Relaxed surfaces of La2Au3Sn5 (Cmc21)

Miller indices refer to the conventional cell with roughly a = 4.8 Å, b = 25.6 Å, c = 8.3 Å. A slab's termination, or an adsorbate's site, needn't be the most stable one. Unless it was free, the lattice is the bulk crystal's, which may come from another functional.

A (021) slab (12 Au, 8 La and 20 Sn atoms), relaxed in RPBE with the first 18 atoms held:
40
Lattice="4.795 0 0 -2.3975 15.6259 0 0 0 29.3028" pbc="T T F"
Sn 0 0.718 11.711
La 2.398 12.601 12.538
Au 0 14.934 12.524
Sn 2.398 2.334 13.084
Sn 2.398 6.463 13.095
Sn 0 10.059 13.142
Sn 0 4.476 13.933
Au 0 7.468 14.282
Sn 0 13.817 15.02
La 0 0.79 15.192
Sn 2.398 10.01 15.446
Au 2.398 12.75 15.833
La 2.398 6.082 16.541
Au 0 3.769 16.608
Sn 0 8.466 16.952
Sn 2.398 2.606 17.276
Au 0 15.497 17.337
La 0 11.79 17.939
Sn 0 9.248 7.771
Sn 2.398 5.313 8.342
La 2.398 11.504 8.33
Au 2.398 8.081 8.496
Sn 0 3.701 9.175
Au 2.398 14.664 9.354
La 2.398 1.413 9.545
Sn 0 13.517 10.003
Au 0 10.742 10.274
La 0 6.975 10.642
Au 2.398 4.377 11.116
Sn 2.398 9.374 11.132
Au 2.398 9.323 18.438
Sn 2.398 14.198 18.423
Sn 0 5.568 18.99
La 0 1.834 19.519
Au 2.398 3.876 19.771
Sn 0 8.733 20.308
Sn 0 15.023 20.286
Sn 2.398 6.472 20.82
Sn 2.398 10.892 20.797
Au 0 12.358 20.932

A (021) slab (12 Au, 8 La and 20 Sn atoms), relaxed in RPBE with the first 20 atoms held:
40
Lattice="4.795 0 0 -2.3975 15.6259 0 0 0 29.3028" pbc="T T F"
Sn 0 9.248 6.521
Sn 2.398 5.313 7.092
La 2.398 11.504 7.08
Au 2.398 8.081 7.246
Sn 0 3.701 7.925
Au 2.398 14.664 8.104
La 2.398 1.413 8.295
Sn 0 13.517 8.753
Au 0 10.742 9.024
La 0 6.975 9.392
Au 2.398 4.377 9.866
Sn 2.398 9.374 9.882
Sn 0 0.718 10.461
La 2.398 12.601 11.288
Au 0 14.934 11.274
Sn 2.398 2.334 11.834
Sn 2.398 6.463 11.845
Sn 0 10.059 11.892
Sn 0 4.476 12.683
Au 0 7.468 13.032
Sn 0 13.651 13.74
La -0.001 0.593 13.87
Sn 2.398 9.661 14.132
Au 2.398 12.48 14.549
La 2.398 5.961 15.211
Au 0.001 3.731 15.37
Sn 2.398 2.441 15.747
Sn 0 8.252 15.907
Au 0 15.338 16.037
La 0.001 11.621 16.608
Sn 2.398 14.043 17.09
Au 2.398 9.203 17.249
Sn 0.001 5.535 17.679
La 0.001 1.698 18.1
Au 2.398 3.689 18.321
Sn 0 14.903 18.973
Sn 0.002 8.727 19.244
Sn 2.4 6.259 19.505
Sn 2.401 10.806 19.589
Au 0.004 12.248 19.601

A (021) slab (12 Au, 8 La and 20 Sn atoms), relaxed in RPBE with the first 20 atoms held:
40
Lattice="4.795 0 0 -2.3975 15.6259 0 0 0 29.3028" pbc="T T F"
Au 0 12.358 7.121
Sn 2.398 6.472 7.233
Sn 2.398 10.892 7.256
Sn 0 8.733 7.745
Sn 0 15.023 7.767
Au 2.398 3.876 8.282
La 0 1.834 8.534
Sn 0 5.568 9.063
Au 2.398 9.323 9.615
Sn 2.398 14.198 9.63
La 0 11.79 10.114
Au 0 15.497 10.716
Sn 2.398 2.606 10.777
Sn 0 8.466 11.101
Au 0 3.769 11.445
La 2.398 6.082 11.512
Au 2.398 12.75 12.22
Sn 2.398 10.01 12.607
La 0 0.79 12.861
Sn 0 13.817 13.032
Au 0 7.516 13.872
Sn 0 4.496 14.09
Sn 0 10.136 14.837
Sn 2.398 2.462 14.997
Sn 2.398 6.417 14.977
La 2.398 12.667 15.456
Au 0 14.944 15.549
Sn 0 0.796 16.263
Sn 2.398 9.43 16.899
Au 2.398 4.44 17.034
La 0 7.031 17.422
Au 0 10.797 17.71
Sn 0 13.562 18.058
La 2.398 1.46 18.484
Au 2.398 14.758 18.636
Sn 0 3.761 18.936
Au 2.398 8.156 19.559
La 2.398 11.583 19.686
Sn 2.398 5.391 19.784
Sn 0 9.338 20.245

A (021) slab with CO2H added as an adsorbate (24 Au, 1 C, 1 H, 16 La, 2 O and 40 Sn atoms), relaxed in RPBE with the first 40 atoms held:
84
Lattice="9.5901 0 0 -2.3975 15.6259 0 0 0 29.3028" pbc="T T F"
Au 0 12.358 7.121
Au 4.795 12.358 7.121
Sn 2.398 6.472 7.233
Sn 7.193 6.472 7.233
Sn 2.398 10.892 7.256
Sn 7.193 10.892 7.256
Sn 0 8.733 7.745
Sn 4.795 8.733 7.745
Sn 0 15.023 7.767
Sn 4.795 15.023 7.767
Au 2.398 3.876 8.282
Au 7.193 3.876 8.282
La 0 1.834 8.534
La 4.795 1.834 8.534
Sn 0 5.568 9.063
Sn 4.795 5.568 9.063
Au 2.398 9.323 9.615
Au 7.193 9.323 9.615
Sn 2.398 14.198 9.63
Sn 7.193 14.198 9.63
La 0 11.79 10.114
La 4.795 11.79 10.114
Au 0 15.497 10.716
Au 4.795 15.497 10.716
Sn 2.398 2.606 10.777
Sn 7.193 2.606 10.777
Sn 0 8.466 11.101
Sn 4.795 8.466 11.101
Au 0 3.769 11.445
Au 4.795 3.769 11.445
La 2.398 6.082 11.512
La 7.193 6.082 11.512
Au 2.398 12.75 12.22
Au 7.193 12.75 12.22
Sn 2.398 10.01 12.607
Sn 7.193 10.01 12.607
La 0 0.79 12.861
La 4.795 0.79 12.861
Sn 0 13.817 13.032
Sn 4.795 13.817 13.032
Au 0.001 7.499 13.869
Au 4.789 7.553 13.856
Sn -0.007 4.485 14.104
Sn 4.795 4.493 14.1
Sn 0 10.127 14.821
Sn 4.796 10.152 14.89
Sn 2.398 2.481 14.98
Sn 7.193 2.455 14.992
Sn 2.412 6.436 14.959
Sn 7.172 6.454 14.965
La 2.399 12.688 15.47
La 7.185 12.69 15.473
Au 0.002 15.01 15.49
Au 4.79 14.899 15.586
Sn -0.017 0.792 16.245
Sn 4.805 0.788 16.255
Au 2.397 4.446 17.023
Au 7.182 4.446 17.012
Sn 2.428 9.472 16.961
Sn 7.149 9.466 16.963
La -0.002 6.989 17.326
La 4.789 7.012 17.389
Au -0.013 10.787 17.682
Au 4.79 10.898 17.773
Sn 0.001 13.587 17.948
Sn 4.782 13.586 18.195
La 2.387 1.47 18.46
La 7.194 1.454 18.484
Au 2.374 14.779 18.629
Au 7.202 14.762 18.603
Sn -0.002 3.78 18.905
Sn 4.792 3.752 18.874
Au 2.493 8.126 19.511
Au 7.102 8.136 19.521
Sn 2.407 5.372 19.795
Sn 7.179 5.377 19.777
La 2.108 11.679 19.895
La 7.482 11.708 19.947
Sn 0.006 9.111 20.101
Sn 4.794 9.441 20.239
C -0.029 12.311 21.53
O -1.13 12.474 22.117
O 1.119 12.49 22.308
H 0.874 12.671 23.245

A (021) slab with CO2H added as an adsorbate (24 Au, 1 C, 1 H, 16 La, 2 O and 40 Sn atoms), relaxed in RPBE with the first 40 atoms held:
84
Lattice="9.5901 0 0 -2.3975 15.6259 0 0 0 29.3028" pbc="T T F"
Au 0 12.358 7.121
Au 4.795 12.358 7.121
Sn 2.398 6.472 7.233
Sn 7.193 6.472 7.233
Sn 2.398 10.892 7.256
Sn 7.193 10.892 7.256
Sn 0 8.733 7.745
Sn 4.795 8.733 7.745
Sn 0 15.023 7.767
Sn 4.795 15.023 7.767
Au 2.398 3.876 8.282
Au 7.193 3.876 8.282
La 0 1.834 8.534
La 4.795 1.834 8.534
Sn 0 5.568 9.063
Sn 4.795 5.568 9.063
Au 2.398 9.323 9.615
Au 7.193 9.323 9.615
Sn 2.398 14.198 9.63
Sn 7.193 14.198 9.63
La 0 11.79 10.114
La 4.795 11.79 10.114
Au 0 15.497 10.716
Au 4.795 15.497 10.716
Sn 2.398 2.606 10.777
Sn 7.193 2.606 10.777
Sn 0 8.466 11.101
Sn 4.795 8.466 11.101
Au 0 3.769 11.445
Au 4.795 3.769 11.445
La 2.398 6.082 11.512
La 7.193 6.082 11.512
Au 2.398 12.75 12.22
Au 7.193 12.75 12.22
Sn 2.398 10.01 12.607
Sn 7.193 10.01 12.607
La 0 0.79 12.861
La 4.795 0.79 12.861
Sn 0 13.817 13.032
Sn 4.795 13.817 13.032
Au -0.005 7.291 13.743
Au 4.79 7.26 13.724
Sn 4.789 4.326 14.343
Sn -0.005 4.375 14.278
Sn -0.009 10.03 14.748
Sn 4.809 10.019 14.752
Sn 2.363 2.24 14.923
Sn 7.218 2.242 14.913
Sn 2.398 6.834 15.011
Sn 7.182 6.826 15.007
La 2.393 12.605 15.428
La 7.185 12.671 15.52
Au 0.046 14.847 15.568
Au 4.739 14.838 15.577
Sn -0.015 0.602 16.297
Sn 4.792 0.707 16.288
Au 2.417 4.495 16.602
Au 7.125 4.488 16.601
Sn 2.397 9.391 16.866
Sn 7.176 9.403 16.858
La -0.013 7.034 17.421
La 4.79 6.999 17.437
Au -0.006 10.684 17.662
Au 4.78 10.687 17.679
Sn 0.004 13.441 18.031
Sn 4.797 13.44 18.045
Sn -0.002 3.713 18.304
La 2.398 1.351 18.532
Sn 4.79 3.707 18.523
La 7.173 1.348 18.62
Au 2.398 14.662 18.685
Au 7.212 14.595 18.842
Sn 2.374 5.218 19.48
Sn 7.208 5.221 19.476
Au 2.392 8.026 19.513
Au 7.187 8.031 19.509
La 7.19 11.44 19.665
La 2.389 11.467 19.659
Sn -0.001 9.235 20.231
Sn 4.783 9.226 20.239
C 9.43 0.406 20.419
O 8.379 0.94 20.837
O 1.03 0.87 20.999
H 0.784 1.585 21.632

A (021) slab with CO2H added as an adsorbate (24 Au, 1 C, 1 H, 16 La, 2 O and 40 Sn atoms), relaxed in RPBE with the first 40 atoms held:
84
Lattice="9.5901 0 0 -2.3975 15.6259 0 0 0 29.3028" pbc="T T F"
Sn 0 9.248 6.521
Sn 4.795 9.248 6.521
Sn 2.398 5.313 7.092
Sn 7.193 5.313 7.092
La 2.398 11.504 7.08
La 7.193 11.504 7.08
Au 2.398 8.081 7.246
Au 7.193 8.081 7.246
Sn 0 3.701 7.925
Sn 4.795 3.701 7.925
Au 2.398 14.664 8.104
Au 7.193 14.664 8.104
La 2.398 1.413 8.295
La 7.193 1.413 8.295
Sn 0 13.517 8.753
Sn 4.795 13.517 8.753
Au 0 10.742 9.024
Au 4.795 10.742 9.024
La 0 6.975 9.392
La 4.795 6.975 9.392
Au 2.398 4.377 9.866
Au 7.193 4.377 9.866
Sn 2.398 9.374 9.882
Sn 7.193 9.374 9.882
Sn 0 0.718 10.461
Sn 4.795 0.718 10.461
La 2.398 12.601 11.288
La 7.193 12.601 11.288
Au 0 14.934 11.274
Au 4.795 14.934 11.274
Sn 2.398 2.334 11.834
Sn 7.193 2.334 11.834
Sn 2.398 6.463 11.845
Sn 7.193 6.463 11.845
Sn 0 10.059 11.892
Sn 4.795 10.059 11.892
Sn 0 4.476 12.683
Sn 4.795 4.476 12.683
Au 0 7.468 13.032
Au 4.795 7.468 13.032
Sn 4.805 13.668 13.713
Sn -0.012 13.74 13.77
La 0.013 0.66 13.887
La 4.781 0.651 13.88
Sn 2.396 9.74 13.888
Sn 7.197 9.715 14.015
Au 7.202 12.548 14.547
Au 2.383 12.57 14.516
La 2.405 5.922 15.231
La 7.199 5.943 15.163
Au -0.027 3.703 15.363
Au 4.822 3.695 15.357
Sn 7.196 2.4 15.772
Sn 2.39 2.557 15.933
Sn -0.014 8.163 15.946
Sn 4.811 8.149 15.965
Au 4.78 15.307 16.03
Au 0.001 15.435 16.096
La 4.791 11.655 16.55
La -0.005 11.644 16.57
Au 2.398 9.35 16.776
Au 7.19 9.283 17
Sn 2.399 14.06 17.098
Sn 7.195 14.091 17.095
Sn -0.088 5.508 17.689
Sn 4.925 5.48 17.72
La 4.727 1.719 18.188
La 0.074 1.748 18.286
Au 7.174 3.585 18.302
Au 2.422 4.273 18.392
Sn 2.419 7.212 18.795
Sn 0.036 14.626 19.016
Sn 4.795 15.055 18.979
Sn 2.47 10.736 19.202
Sn -0.682 8.611 19.343
Sn 7.017 11.11 19.291
Sn 5.605 8.359 19.383
Au 4.586 12.422 19.535
Au 0.046 11.898 19.62
Sn 7.301 5.798 19.917
C 2.257 2.93 20.041
O 1.213 2.359 20.441
O 3.451 2.467 20.618
H 3.2 1.765 21.266

A (021) slab with CO2H added as an adsorbate (24 Au, 1 C, 1 H, 16 La, 2 O and 40 Sn atoms), relaxed in RPBE with the first 40 atoms held:
84
Lattice="9.5901 0 0 -2.3975 15.6259 0 0 0 29.3028" pbc="T T F"
Au 0 12.358 7.121
Au 4.795 12.358 7.121
Sn 2.398 6.472 7.233
Sn 7.193 6.472 7.233
Sn 2.398 10.892 7.256
Sn 7.193 10.892 7.256
Sn 0 8.733 7.745
Sn 4.795 8.733 7.745
Sn 0 15.023 7.767
Sn 4.795 15.023 7.767
Au 2.398 3.876 8.282
Au 7.193 3.876 8.282
La 0 1.834 8.534
La 4.795 1.834 8.534
Sn 0 5.568 9.063
Sn 4.795 5.568 9.063
Au 2.398 9.323 9.615
Au 7.193 9.323 9.615
Sn 2.398 14.198 9.63
Sn 7.193 14.198 9.63
La 0 11.79 10.114
La 4.795 11.79 10.114
Au 0 15.497 10.716
Au 4.795 15.497 10.716
Sn 2.398 2.606 10.777
Sn 7.193 2.606 10.777
Sn 0 8.466 11.101
Sn 4.795 8.466 11.101
Au 0 3.769 11.445
Au 4.795 3.769 11.445
La 2.398 6.082 11.512
La 7.193 6.082 11.512
Au 2.398 12.75 12.22
Au 7.193 12.75 12.22
Sn 2.398 10.01 12.607
Sn 7.193 10.01 12.607
La 0 0.79 12.861
La 4.795 0.79 12.861
Sn 0 13.817 13.032
Sn 4.795 13.817 13.032
Au -0.003 7.262 13.726
Au 4.793 7.304 13.742
Sn -0.005 4.326 14.33
Sn 4.795 4.384 14.282
Sn 0.01 10.018 14.745
Sn 4.788 10.041 14.75
Sn 2.425 2.247 14.898
Sn 7.163 2.245 14.909
Sn 2.392 6.823 15.005
Sn 7.193 6.831 15.009
La 7.182 12.62 15.435
La 2.393 12.66 15.499
Au -0.028 14.834 15.578
Au 4.831 14.859 15.563
Sn 4.776 0.605 16.321
Sn 0.02 0.706 16.279
Au 2.374 4.486 16.602
Au 7.195 4.493 16.603
Sn 2.387 9.404 16.851
Sn 7.178 9.395 16.863
La 0 7 17.426
La 4.782 7.022 17.422
Au -0.023 10.677 17.666
Au 4.783 10.714 17.675
Sn 0.03 13.43 18.037
Sn 4.758 13.478 18.046
La 7.213 1.393 18.422
Sn 4.8 3.713 18.396
Sn 0.02 3.708 18.514
La 2.411 1.339 18.652
Au 7.198 14.627 18.651
Au 2.42 14.627 18.983
Sn 2.414 5.233 19.482
Sn 7.191 5.22 19.477
Au 2.393 8.038 19.502
Au 7.183 8.024 19.5
La 2.379 11.409 19.667
La 7.188 11.464 19.656
Sn -0.02 9.215 20.233
Sn 4.797 9.233 20.232
C 4.313 0.139 20.733
O 3.312 0.867 20.91
H 3.421 15.003 21.58
O 2.683 15.58 21.855

A (021) slab with CO2H added as an adsorbate (24 Au, 1 C, 1 H, 16 La, 2 O and 40 Sn atoms), relaxed in RPBE with the first 40 atoms held:
84
Lattice="9.5901 0 0 -2.3975 15.6259 0 0 0 29.3028" pbc="T T F"
Au 0 12.358 7.121
Au 4.795 12.358 7.121
Sn 2.398 6.472 7.233
Sn 7.193 6.472 7.233
Sn 2.398 10.892 7.256
Sn 7.193 10.892 7.256
Sn 0 8.733 7.745
Sn 4.795 8.733 7.745
Sn 0 15.023 7.767
Sn 4.795 15.023 7.767
Au 2.398 3.876 8.282
Au 7.193 3.876 8.282
La 0 1.834 8.534
La 4.795 1.834 8.534
Sn 0 5.568 9.063
Sn 4.795 5.568 9.063
Au 2.398 9.323 9.615
Au 7.193 9.323 9.615
Sn 2.398 14.198 9.63
Sn 7.193 14.198 9.63
La 0 11.79 10.114
La 4.795 11.79 10.114
Au 0 15.497 10.716
Au 4.795 15.497 10.716
Sn 2.398 2.606 10.777
Sn 7.193 2.606 10.777
Sn 0 8.466 11.101
Sn 4.795 8.466 11.101
Au 0 3.769 11.445
Au 4.795 3.769 11.445
La 2.398 6.082 11.512
La 7.193 6.082 11.512
Au 2.398 12.75 12.22
Au 7.193 12.75 12.22
Sn 2.398 10.01 12.607
Sn 7.193 10.01 12.607
La 0 0.79 12.861
La 4.795 0.79 12.861
Sn 0 13.817 13.032
Sn 4.795 13.817 13.032
Au 0.002 7.516 13.864
Au 4.801 7.52 13.865
Sn 0.005 4.489 14.108
Sn 4.8 4.485 14.109
Sn 4.797 10.136 14.85
Sn 0 10.132 14.868
Sn 2.401 2.466 14.967
Sn 7.2 2.454 14.973
Sn 7.19 6.45 14.971
Sn 2.409 6.458 14.967
La 2.397 12.693 15.473
La 7.191 12.695 15.475
Au 0.004 14.983 15.51
Au 4.796 14.913 15.571
Sn -0.009 0.79 16.246
Sn 4.802 0.793 16.248
Au 2.402 4.442 17.002
Au 7.179 4.433 17.006
Sn 2.394 9.468 16.956
Sn 7.193 9.468 16.956
La -0.001 6.987 17.355
La 4.793 7.018 17.398
Au 4.794 10.84 17.711
Au -0.002 10.832 17.751
Sn 0.001 13.591 17.999
Sn 4.79 13.552 18.147
La 7.195 1.445 18.477
La 2.391 1.46 18.461
Au 2.393 14.765 18.608
Au 7.193 14.753 18.603
Sn 4.799 3.742 18.88
Sn -0.001 3.76 18.905
Au 2.454 8.121 19.507
Au 7.14 8.122 19.507
Sn 2.405 5.364 19.77
Sn 7.188 5.366 19.771
La 2.277 11.678 19.916
La 7.313 11.676 19.917
Sn 0.002 9.184 20.135
Sn 4.796 9.385 20.217
O -1.129 12.512 21.889
O 1.138 12.515 21.892
C 0.003 12.72 22.425
H 0.001 13.119 23.46

A (021) slab (24 Au, 16 La and 40 Sn atoms), relaxed in RPBE with the first 40 atoms held:
80
Lattice="9.5901 0 0 -2.3975 15.6259 0 0 0 29.3028" pbc="T T F"
Au 0 12.358 7.121
Au 4.795 12.358 7.121
Sn 2.398 6.472 7.233
Sn 7.193 6.472 7.233
Sn 2.398 10.892 7.256
Sn 7.193 10.892 7.256
Sn 0 8.733 7.745
Sn 4.795 8.733 7.745
Sn 0 15.023 7.767
Sn 4.795 15.023 7.767
Au 2.398 3.876 8.282
Au 7.193 3.876 8.282
La 0 1.834 8.534
La 4.795 1.834 8.534
Sn 0 5.568 9.063
Sn 4.795 5.568 9.063
Au 2.398 9.323 9.615
Au 7.193 9.323 9.615
Sn 2.398 14.198 9.63
Sn 7.193 14.198 9.63
La 0 11.79 10.114
La 4.795 11.79 10.114
Au 0 15.497 10.716
Au 4.795 15.497 10.716
Sn 2.398 2.606 10.777
Sn 7.193 2.606 10.777
Sn 0 8.466 11.101
Sn 4.795 8.466 11.101
Au 0 3.769 11.445
Au 4.795 3.769 11.445
La 2.398 6.082 11.512
La 7.193 6.082 11.512
Au 2.398 12.75 12.22
Au 7.193 12.75 12.22
Sn 2.398 10.01 12.607
Sn 7.193 10.01 12.607
La 0 0.79 12.861
La 4.795 0.79 12.861
Sn 0 13.817 13.032
Sn 4.795 13.817 13.032
Au -0.004 7.496 13.875
Au 4.79 7.502 13.87
Sn -0.007 4.482 14.106
Sn 4.794 4.481 14.108
Sn -0.002 10.132 14.819
Sn 4.802 10.139 14.826
Sn 2.396 2.46 14.997
Sn 7.192 2.46 14.991
Sn 2.394 6.442 14.987
Sn 7.188 6.436 14.989
La 2.391 12.687 15.458
La 7.188 12.692 15.462
Au 4.791 14.945 15.549
Au -0.003 14.955 15.54
Sn -0.006 0.786 16.268
Sn 4.789 0.782 16.263
Sn 2.398 9.437 16.885
Sn 7.182 9.43 16.886
Au 2.389 4.44 17.024
Au 7.188 4.43 17.028
La -0.006 7.024 17.434
La 4.79 7.014 17.429
Au -0.008 10.799 17.685
Au 4.79 10.805 17.696
Sn -0.005 13.568 18.049
Sn 4.79 13.567 18.066
La 2.395 1.467 18.488
La 7.183 1.463 18.492
Au 2.393 14.759 18.65
Au 7.188 14.759 18.653
Sn -0.005 3.75 18.929
Sn 4.792 3.765 18.944
Au 2.397 8.161 19.526
Au 7.187 8.156 19.53
La 2.387 11.59 19.674
La 7.192 11.592 19.674
Sn 2.386 5.395 19.774
Sn 7.197 5.39 19.779
Sn 4.792 9.346 20.228
Sn -0.005 9.351 20.226

A (010) slab (6 Au, 4 La and 10 Sn atoms), relaxed in RPBE with the first 6 atoms held:
20
Lattice="4.795 0 0 0 8.6426 0 0 0 27.184" pbc="T T F"
Sn 0 5.843 12.021
Au 0 2.968 12.188
Sn 2.398 2.881 13.527
Au 2.398 5.74 13.646
La 0 0.14 13.887
La 0 4.461 15.597
Sn 2.398 1.488 7.963
Au 0 3.251 8.389
Sn 0 6.116 8.679
Au 2.398 7.469 8.746
Sn 0 0.988 10.143
La 2.398 4.217 10.252
Sn 2.398 7.922 11.538
Sn 2.398 7.382 15.785
Au 2.398 1.733 16.065
Au 0 7.342 17.234
Sn 0 1.638 17.564
Sn 2.398 4.954 18.005
La 2.398 8.451 18.941
Sn 0 5.79 19.655

A (010) slab (6 Au, 4 La and 10 Sn atoms), relaxed in RPBE with the first 10 atoms held:
20
Lattice="4.795 0 0 0 8.6426 0 0 0 27.184" pbc="T T F"
Sn 2.398 1.488 6.713
Au 0 3.251 7.139
Sn 0 6.116 7.429
Au 2.398 7.469 7.496
Sn 0 0.988 8.893
La 2.398 4.217 9.002
Sn 2.398 7.922 10.288
Sn 0 5.843 10.771
Au 0 2.968 10.938
Sn 2.398 2.881 12.277
Au 2.398 5.7 12.305
La 0 0.291 12.769
La 0 4.464 14.298
Sn 2.398 7.332 14.478
Au 2.398 1.77 14.848
Au 0 7.341 15.943
Sn 0 1.635 16.346
Sn 2.398 4.895 16.693
La 2.398 8.394 17.651
Sn 0 5.729 18.338

A (010) slab (6 Au, 4 La and 10 Sn atoms), relaxed in RPBE with the first 10 atoms held:
20
Lattice="4.795 0 0 0 8.6426 0 0 0 27.184" pbc="T T F"
Sn 0 5.79 6.279
La 2.398 8.451 6.993
Sn 2.398 4.954 7.929
Sn 0 1.638 8.37
Au 0 7.342 8.7
Au 2.398 1.733 9.869
Sn 2.398 7.382 10.149
La 0 4.461 10.337
La 0 0.14 12.047
Au 2.398 5.74 12.289
Sn 2.398 2.85 12.363
Au 0 2.966 13.705
Sn 0 5.878 13.982
Sn 2.398 7.936 14.425
Sn 0 0.999 15.738
La 2.398 4.162 15.657
Au 2.398 7.354 17.211
Sn 0 6.033 17.298
Au 0 3.198 17.54
Sn 2.398 1.395 17.91

A (010) slab with CO2H added as an adsorbate (12 Au, 1 C, 1 H, 8 La, 2 O and 20 Sn atoms), relaxed in RPBE with the first 20 atoms held:
44
Lattice="-9.5901 0 0 -4.795 -8.6426 0 0 0 27.184" pbc="T T F"
Sn -11.988 -7.155 6.713
Sn -7.193 -7.155 6.713
Au -9.59 -5.391 7.139
Au -4.795 -5.391 7.139
Sn -9.59 -2.527 7.429
Sn -4.795 -2.527 7.429
Au -7.193 -1.173 7.496
Au -2.398 -1.173 7.496
Sn -9.59 -7.654 8.893
Sn -4.795 -7.654 8.893
La -11.988 -4.425 9.002
La -7.193 -4.425 9.002
Sn -7.193 -0.72 10.288
Sn -2.398 -0.72 10.288
Sn -9.59 -2.8 10.771
Sn -4.795 -2.8 10.771
Au -9.59 -5.675 10.938
Au -4.795 -5.675 10.938
Sn -11.988 -5.762 12.277
Sn -7.193 -5.762 12.277
Au -7.201 -2.901 12.32
Au -2.39 -2.899 12.325
La -9.589 -8.367 12.727
La -4.796 -8.415 12.748
La -4.798 -4.168 14.224
La -9.592 -4.197 14.278
Sn -7.1 -1.295 14.558
Sn -2.482 -1.29 14.565
Au -11.9 -6.904 14.839
Au -7.281 -6.895 14.844
Au -9.578 -1.356 15.842
Sn -4.795 -7.013 16.15
Au -4.793 -1.405 16.237
Sn -9.592 -7.156 16.411
Sn -7.141 -3.881 16.616
Sn -2.477 -3.887 16.611
La -2.08 -0.271 17.834
La -7.5 -0.26 17.881
Sn -9.613 -3.169 18.176
Sn -4.806 -3.224 18.408
C -4.754 -8.414 19.557
O -13.232 -8.216 20.112
O -5.888 -8.117 20.314
H -5.63 -7.761 21.196

A (010) slab with CO2H added as an adsorbate (12 Au, 1 C, 1 H, 8 La, 2 O and 20 Sn atoms), relaxed in RPBE with the first 20 atoms held:
44
Lattice="-9.5901 0 0 -4.795 -8.6426 0 0 0 27.184" pbc="T T F"
Sn -11.988 -7.155 6.713
Sn -7.193 -7.155 6.713
Au -9.59 -5.391 7.139
Au -4.795 -5.391 7.139
Sn -9.59 -2.527 7.429
Sn -4.795 -2.527 7.429
Au -7.193 -1.173 7.496
Au -2.398 -1.173 7.496
Sn -9.59 -7.654 8.893
Sn -4.795 -7.654 8.893
La -11.988 -4.425 9.002
La -7.193 -4.425 9.002
Sn -7.193 -0.72 10.288
Sn -2.398 -0.72 10.288
Sn -9.59 -2.8 10.771
Sn -4.795 -2.8 10.771
Au -9.59 -5.675 10.938
Au -4.795 -5.675 10.938
Sn -11.988 -5.762 12.277
Sn -7.193 -5.762 12.277
Au -7.203 -2.904 12.32
Au -2.389 -2.904 12.318
La -4.796 -8.4 12.744
La -9.587 -8.368 12.756
La -4.801 -4.175 14.224
La -9.59 -4.197 14.271
Sn -7.156 -1.278 14.542
Sn -2.426 -1.294 14.548
Au -11.914 -6.892 14.848
Au -7.263 -6.896 14.842
Au -9.577 -1.402 15.967
Au -4.794 -1.38 16.093
Sn -4.799 -7.063 16.174
Sn -9.581 -7.087 16.418
Sn -7.144 -3.885 16.607
Sn -2.48 -3.919 16.59
La -7.361 -0.272 17.84
La -2.203 -0.293 17.818
Sn -9.622 -3.311 18.2
Sn -4.801 -3.096 18.356
O -13.624 -8.483 19.695
C -5.225 -8.05 19.798
O -5.336 -7.174 20.849
H -6.257 -6.858 20.873

A (010) slab with CO2H added as an adsorbate (12 Au, 1 C, 1 H, 8 La, 2 O and 20 Sn atoms), relaxed in RPBE with the first 20 atoms held:
44
Lattice="-9.5901 0 0 -4.795 -8.6426 0 0 0 27.184" pbc="T T F"
Sn -11.988 -7.155 6.713
Sn -7.193 -7.155 6.713
Au -9.59 -5.391 7.139
Au -4.795 -5.391 7.139
Sn -9.59 -2.527 7.429
Sn -4.795 -2.527 7.429
Au -7.193 -1.173 7.496
Au -2.398 -1.173 7.496
Sn -9.59 -7.654 8.893
Sn -4.795 -7.654 8.893
La -11.988 -4.425 9.002
La -7.193 -4.425 9.002
Sn -7.193 -0.72 10.288
Sn -2.398 -0.72 10.288
Sn -9.59 -2.8 10.771
Sn -4.795 -2.8 10.771
Au -9.59 -5.675 10.938
Au -4.795 -5.675 10.938
Sn -11.988 -5.762 12.277
Sn -7.193 -5.762 12.277
Au -7.186 -2.905 12.318
Au -2.404 -2.905 12.318
La -9.59 -8.394 12.748
La -4.795 -8.376 12.757
La -9.59 -4.188 14.232
La -4.795 -4.192 14.271
Sn -7.211 -1.292 14.544
Sn -2.379 -1.292 14.544
Au -12.032 -6.893 14.846
Au -7.148 -6.893 14.846
Au -4.795 -1.391 16.001
Au -9.59 -1.401 16.078
Sn -9.59 -7.073 16.224
Sn -4.795 -7.099 16.372
Sn -7.239 -3.903 16.598
Sn -2.351 -3.903 16.598
La -7.079 -0.297 17.827
La -2.511 -0.297 17.827
Sn -4.795 -3.273 18.223
Sn -9.59 -3.149 18.338
O -10.724 -8.396 19.904
O -8.456 -8.396 19.904
C -9.59 -8.223 20.451
H -9.59 -7.891 21.51

A (010) slab with CO2H added as an adsorbate (12 Au, 1 C, 1 H, 8 La, 2 O and 20 Sn atoms), relaxed in RPBE with the first 20 atoms held:
44
Lattice="-9.5901 0 0 -4.795 -8.6426 0 0 0 27.184" pbc="T T F"
Sn -11.988 -7.155 6.713
Sn -7.193 -7.155 6.713
Au -9.59 -5.391 7.139
Au -4.795 -5.391 7.139
Sn -9.59 -2.527 7.429
Sn -4.795 -2.527 7.429
Au -7.193 -1.173 7.496
Au -2.398 -1.173 7.496
Sn -9.59 -7.654 8.893
Sn -4.795 -7.654 8.893
La -11.988 -4.425 9.002
La -7.193 -4.425 9.002
Sn -7.193 -0.72 10.288
Sn -2.398 -0.72 10.288
Sn -9.59 -2.8 10.771
Sn -4.795 -2.8 10.771
Au -9.59 -5.675 10.938
Au -4.795 -5.675 10.938
Sn -11.988 -5.762 12.277
Sn -7.193 -5.762 12.277
Au -7.187 -2.86 12.41
Au -2.394 -2.891 12.416
La -9.589 -8.447 12.689
La -4.809 -8.436 12.676
La -4.838 -4.266 14.266
La -9.524 -4.218 14.279
Au -12.041 -7.162 14.666
Sn -7.238 -1.357 14.732
Sn -2.37 -1.289 14.668
Au -7.221 -6.985 14.755
Au -4.78 -1.691 16.121
Sn -9.696 -7.383 16.22
Sn -4.774 -7.375 16.281
Au -9.63 -1.644 16.293
Sn -11.938 -4.842 16.401
Sn -7.229 -5.572 17.432
La -2.558 -0.339 17.912
Sn -4.592 -3.985 17.988
Sn -9.786 -3.857 18.102
La -7.083 -1.97 18.1
O -6.088 -0.818 20.013
O -3.854 -0.423 19.962
C -4.988 -0.457 20.534
H -5.018 -0.142 21.598
